Relaxed crystal structures

RbAcTe2 (R-3m), relaxed in r2SCAN+rVV10:
{"group": "R-3m", "cell": {"a": 4.853, "c": 25.365}, "sites": [["Rb", "3a", 0, 0, 0], ["Ac", "3b", 0, 0, 0.5], ["Te", "6c", 0, 0, 0.2389]]}

LiYTe2 (I-42d), relaxed in r2SCAN+rVV10:
{"group": "I-42d", "cell": {"a": 6.595, "c": 13.438}, "sites": [["Li", "4a", 0, 0, 0], ["Y", "4b", 0, 0, 0.5], ["Te", "8d", 0.2323, 0.25, 0.125]]}
